Relaxed point defects in Ti4AlC3 (P63/mmc)

Each is one defect in a periodic cell, named by the atoms that it adds and removes. Nearby atoms may have rearranged, and its site needn't be the most stable one. Unless it was free, the lattice is the bulk crystal's, which may come from another functional.

One interstitial Ge atom (Al14C42GeTi56), relaxed in r2SCAN with the lattice free:
113
Lattice="6.166 5.3365 0 1.5408 -8.0039 0 0 0 -23.566" pbc="T T T"
C 3.083 -0.025 -23.563
Ti 1.543 -6.251 -22.37
Ti 3.081 -3.585 -22.369
Ti 6.163 -3.581 -22.371
Ti 1.539 -0.912 -22.368
Ti 4.627 -0.914 -22.367
Ti 3.084 1.751 -22.371
Ti 6.167 1.754 -22.37
C 1.542 -4.472 -21.022
C 4.624 -4.472 -21.021
C 3.083 -1.804 -21.019
C 6.165 -1.804 -21.021
C 1.541 0.863 -21.022
C 4.625 0.864 -21.022
C 6.167 3.532 -21.021
Ti 3.083 -5.362 -19.966
Ti 1.541 -2.693 -19.966
Ti 4.624 -2.694 -19.965
Ti 3.084 -0.025 -19.965
Ti 6.167 -0.025 -19.966
Ti 4.624 2.643 -19.967
Ti 6.166 5.312 -19.966
Al 1.542 -6.25 -17.683
Al 3.083 -3.585 -17.683
Al 6.167 -3.583 -17.683
Al 1.541 -0.913 -17.683
Al 4.626 -0.913 -17.683
Al 3.083 1.756 -17.683
Al 6.165 1.753 -17.683
Ti 3.083 -5.362 -15.4
Ti 1.541 -2.693 -15.4
Ti 4.624 -2.694 -15.4
Ti 3.084 -0.025 -15.401
Ti 6.167 -0.025 -15.4
Ti 4.624 2.643 -15.399
Ti 6.166 5.312 -15.4
C 1.542 -4.472 -14.344
C 4.624 -4.472 -14.344
C 3.083 -1.804 -14.347
C 6.165 -1.804 -14.344
C 1.541 0.863 -14.344
C 4.625 0.864 -14.344
C 6.167 3.532 -14.345
Ti 1.543 -6.251 -12.995
Ti 3.081 -3.585 -12.997
Ti 6.163 -3.581 -12.994
Ti 1.539 -0.912 -12.997
Ti 4.627 -0.914 -12.998
Ti 3.084 1.751 -12.995
Ti 6.167 1.754 -12.996
C 3.083 -5.362 -11.798
C 1.54 -2.693 -11.801
C 4.625 -2.694 -11.802
C 3.083 -0.025 -11.803
C 6.166 -0.026 -11.801
C 4.625 2.644 -11.799
C 6.167 5.31 -11.8
Ti 1.539 -4.477 -10.594
Ti 4.617 -4.48 -10.598
Ti 3.081 -1.803 -10.617
Ti 6.171 -1.804 -10.594
Ti 1.545 0.867 -10.589
Ti 4.636 0.865 -10.598
Ti 6.16 3.538 -10.6
C 1.549 -6.258 -9.262
C 3.066 -3.59 -9.27
C 1.546 -0.897 -9.256
C 4.646 -0.918 -9.277
C 3.081 1.753 -9.259
C 6.159 1.752 -9.263
C 6.163 -3.576 -9.244
Ti 3.07 -5.366 -8.15
Ti 1.518 -2.672 -8.23
Ti 4.578 -2.705 -8.233
Ti 0.006 -0.017 -8.169
Ti 3.146 -0.041 -8.216
Ti 6.202 -0.034 -8.159
Ti 4.61 2.643 -8.193
Ge 1.523 -6.56 -5.9
Al 4.723 -4.32 -5.9
Al 1.677 -4.083 -5.9
Al 2.733 -1.655 -5.9
Al 5.318 -1.609 -5.9
Al 2.352 1.073 -5.9
Al 4.928 1.059 -5.9
Al 6.099 3.529 -5.9
Ti 3.07 -5.366 -3.65
Ti 1.518 -2.672 -3.57
Ti 4.578 -2.705 -3.567
Ti 0.006 -0.017 -3.631
Ti 3.146 -0.041 -3.584
Ti 6.202 -0.034 -3.64
Ti 4.61 2.643 -3.607
C 6.163 -3.576 -2.556
C 1.549 -6.258 -2.538
C 3.066 -3.59 -2.53
C 1.546 -0.897 -2.544
C 4.646 -0.918 -2.523
C 3.081 1.753 -2.54
C 6.159 1.752 -2.537
Ti 1.539 -4.477 -1.205
Ti 4.617 -4.48 -1.202
Ti 3.081 -1.803 -1.182
Ti 6.171 -1.804 -1.206
Ti 1.545 0.867 -1.211
Ti 4.636 0.865 -1.202
Ti 6.16 3.538 -1.2
C 3.083 -5.362 -0.001
C 1.54 -2.693 0.001
C 4.625 -2.694 0.002
C 6.166 -0.026 0.001
C 4.625 2.644 -0.001
C 6.167 5.31 0
